Relaxed structures: LuZn3PAs2

A uniaxial stress strained LuZn3PAs2 along [0001]. Positive strain is tensile. Indices refer to the conventional cell of the ordered crystal (P-6m2). The atoms and the rest of the lattice relaxed, so that the only stress is the imposed one.

LuZn3PAs2 (P-6m2), unstable to distortion according to a learned potential, relaxed in LDA (GPAW):
{"group": "P-6m2", "cell": {"a": 4.324, "c": 10.214}, "sites": [["As", "2i", "2/3", "1/3", 0.279], ["Lu", "1e", "2/3", "1/3", 0], ["P", "1a", 0, 0, 0], ["Zn", "1f", "2/3", "1/3", 0.5], ["Zn", "2g", 0, 0, 0.2354]]}

LuZn3PAs2 (P-6m2), unstable to distortion according to a learned potential, relaxed in PBEsol+U (VASP):
{"group": "P-6m2", "cell": {"a": 4.368, "c": 10.262}, "sites": [["As", "2i", "2/3", "1/3", 0.2791], ["Lu", "1e", "2/3", "1/3", 0], ["P", "1a", 0, 0, 0], ["Zn", "1f", "2/3", "1/3", 0.5], ["Zn", "2g", 0, 0, 0.2344]]}

LuZn3PAs2 (P-6m2), unstable to distortion according to a learned potential, relaxed in rev-vdW-DF2 (CP2K):
{"group": "P-6m2", "cell": {"a": 4.427, "c": 10.532}, "sites": [["As", "2i", "2/3", "1/3", 0.2788], ["Lu", "1e", "2/3", "1/3", 0], ["P", "1a", 0, 0, 0], ["Zn", "1f", "2/3", "1/3", 0.5], ["Zn", "2g", 0, 0, 0.2369]]}

LuZn3PAs2 (P-6m2), -1% uniaxial strain along [0001], relaxed in LDA (GPAW):
{"group": "P-6m2", "cell": {"a": 4.329, "c": 10.111}, "sites": [["As", "2i", "2/3", "1/3", 0.2784], ["Lu", "1e", "2/3", "1/3", 0], ["P", "1a", 0, 0, 0], ["Zn", "1f", "2/3", "1/3", 0.5], ["Zn", "2g", 0, 0, 0.2364]]}

LuZn3PAs2 (P-6m2), -1% uniaxial strain along [0001], relaxed in PBEsol+U (VASP):
{"group": "P-6m2", "cell": {"a": 4.372, "c": 10.159}, "sites": [["As", "2i", "2/3", "1/3", 0.2786], ["Lu", "1e", "2/3", "1/3", 0], ["P", "1a", 0, 0, 0], ["Zn", "1f", "2/3", "1/3", 0.5], ["Zn", "2g", 0, 0, 0.2353]]}

LuZn3PAs2 (P-6m2), -1% uniaxial strain along [0001], relaxed in rev-vdW-DF2 (CP2K):
{"group": "P-6m2", "cell": {"a": 4.432, "c": 10.427}, "sites": [["As", "2i", "2/3", "1/3", 0.2782], ["Lu", "1e", "2/3", "1/3", 0], ["P", "1a", 0, 0, 0], ["Zn", "1f", "2/3", "1/3", 0.5], ["Zn", "2g", 0, 0, 0.2377]]}

LuZn3PAs2 (P-6m2), -0.5% uniaxial strain along [0001], relaxed in LDA (GPAW):
{"group": "P-6m2", "cell": {"a": 4.327, "c": 10.162}, "sites": [["As", "2i", "2/3", "1/3", 0.2787], ["Lu", "1e", "2/3", "1/3", 0], ["P", "1a", 0, 0, 0], ["Zn", "1f", "2/3", "1/3", 0.5], ["Zn", "2g", 0, 0, 0.2359]]}

LuZn3PAs2 (P-6m2), -0.5% uniaxial strain along [0001], relaxed in PBEsol+U (VASP):
{"group": "P-6m2", "cell": {"a": 4.37, "c": 10.21}, "sites": [["As", "2i", "2/3", "1/3", 0.2788], ["Lu", "1e", "2/3", "1/3", 0], ["P", "1a", 0, 0, 0], ["Zn", "1f", "2/3", "1/3", 0.5], ["Zn", "2g", 0, 0, 0.2348]]}

LuZn3PAs2 (P-6m2), -0.5% uniaxial strain along [0001], relaxed in rev-vdW-DF2 (CP2K):
{"group": "P-6m2", "cell": {"a": 4.43, "c": 10.48}, "sites": [["As", "2i", "2/3", "1/3", 0.2785], ["Lu", "1e", "2/3", "1/3", 0], ["P", "1a", 0, 0, 0], ["Zn", "1f", "2/3", "1/3", 0.5], ["Zn", "2g", 0, 0, 0.2372]]}

LuZn3PAs2 (P-6m2), +0.5% uniaxial strain along [0001], relaxed in LDA (GPAW):
{"group": "P-6m2", "cell": {"a": 4.322, "c": 10.264}, "sites": [["As", "2i", "2/3", "1/3", 0.2793], ["Lu", "1e", "2/3", "1/3", 0], ["P", "1a", 0, 0, 0], ["Zn", "1f", "2/3", "1/3", 0.5], ["Zn", "2g", 0, 0, 0.2349]]}

LuZn3PAs2 (P-6m2), +0.5% uniaxial strain along [0001], relaxed in PBEsol+U (VASP):
{"group": "P-6m2", "cell": {"a": 4.366, "c": 10.313}, "sites": [["As", "2i", "2/3", "1/3", 0.2793], ["Lu", "1e", "2/3", "1/3", 0], ["P", "1a", 0, 0, 0], ["Zn", "1f", "2/3", "1/3", 0.5], ["Zn", "2g", 0, 0, 0.234]]}

LuZn3PAs2 (P-6m2), +0.5% uniaxial strain along [0001], relaxed in rev-vdW-DF2 (CP2K):
{"group": "P-6m2", "cell": {"a": 4.425, "c": 10.585}, "sites": [["As", "2i", "2/3", "1/3", 0.2791], ["Lu", "1e", "2/3", "1/3", 0], ["P", "1a", 0, 0, 0], ["Zn", "1f", "2/3", "1/3", 0.5], ["Zn", "2g", 0, 0, 0.2365]]}

LuZn3PAs2 (P-6m2), +1% uniaxial strain along [0001], relaxed in LDA (GPAW):
{"group": "P-6m2", "cell": {"a": 4.32, "c": 10.315}, "sites": [["As", "2i", "2/3", "1/3", 0.2795], ["Lu", "1e", "2/3", "1/3", 0], ["P", "1a", 0, 0, 0], ["Zn", "1f", "2/3", "1/3", 0.5], ["Zn", "2g", 0, 0, 0.2345]]}

LuZn3PAs2 (P-6m2), +1% uniaxial strain along [0001], relaxed in PBEsol+U (VASP):
{"group": "P-6m2", "cell": {"a": 4.364, "c": 10.364}, "sites": [["As", "2i", "2/3", "1/3", 0.2796], ["Lu", "1e", "2/3", "1/3", 0], ["P", "1a", 0, 0, 0], ["Zn", "1f", "2/3", "1/3", 0.5], ["Zn", "2g", 0, 0, 0.2337]]}

LuZn3PAs2 (P-6m2), +1% uniaxial strain along [0001], relaxed in rev-vdW-DF2 (CP2K):
{"group": "P-6m2", "cell": {"a": 4.423, "c": 10.638}, "sites": [["As", "2i", "2/3", "1/3", 0.2793], ["Lu", "1e", "2/3", "1/3", 0], ["P", "1a", 0, 0, 0], ["Zn", "1f", "2/3", "1/3", 0.5], ["Zn", "2g", 0, 0, 0.2362]]}

LuZn3PAs2 (P-6m2), +1% uniaxial strain along [0001], other dimensions held, relaxed in LDA (GPAW):
{"group": "P-6m2", "cell": {"a": 4.325, "c": 10.315}, "sites": [["As", "2i", "2/3", "1/3", 0.2795], ["Lu", "1e", "2/3", "1/3", 0], ["P", "1a", 0, 0, 0], ["Zn", "1f", "2/3", "1/3", 0.5], ["Zn", "2g", 0, 0, 0.2345]]}

LuZn3PAs2 (P-6m2), +1% uniaxial strain along [0001], other dimensions held, relaxed in PBEsol+U (VASP):
{"group": "P-6m2", "cell": {"a": 4.368, "c": 10.364}, "sites": [["As", "2i", "2/3", "1/3", 0.2796], ["Lu", "1e", "2/3", "1/3", 0], ["P", "1a", 0, 0, 0], ["Zn", "1f", "2/3", "1/3", 0.5], ["Zn", "2g", 0, 0, 0.2337]]}

LuZn3PAs2 (P-6m2), +1% uniaxial strain along [0001], other dimensions held, relaxed in rev-vdW-DF2 (CP2K):
{"group": "P-6m2", "cell": {"a": 4.427, "c": 10.638}, "sites": [["As", "2i", "2/3", "1/3", 0.2793], ["Lu", "1e", "2/3", "1/3", 0], ["P", "1a", 0, 0, 0], ["Zn", "1f", "2/3", "1/3", 0.5], ["Zn", "2g", 0, 0, 0.2362]]}
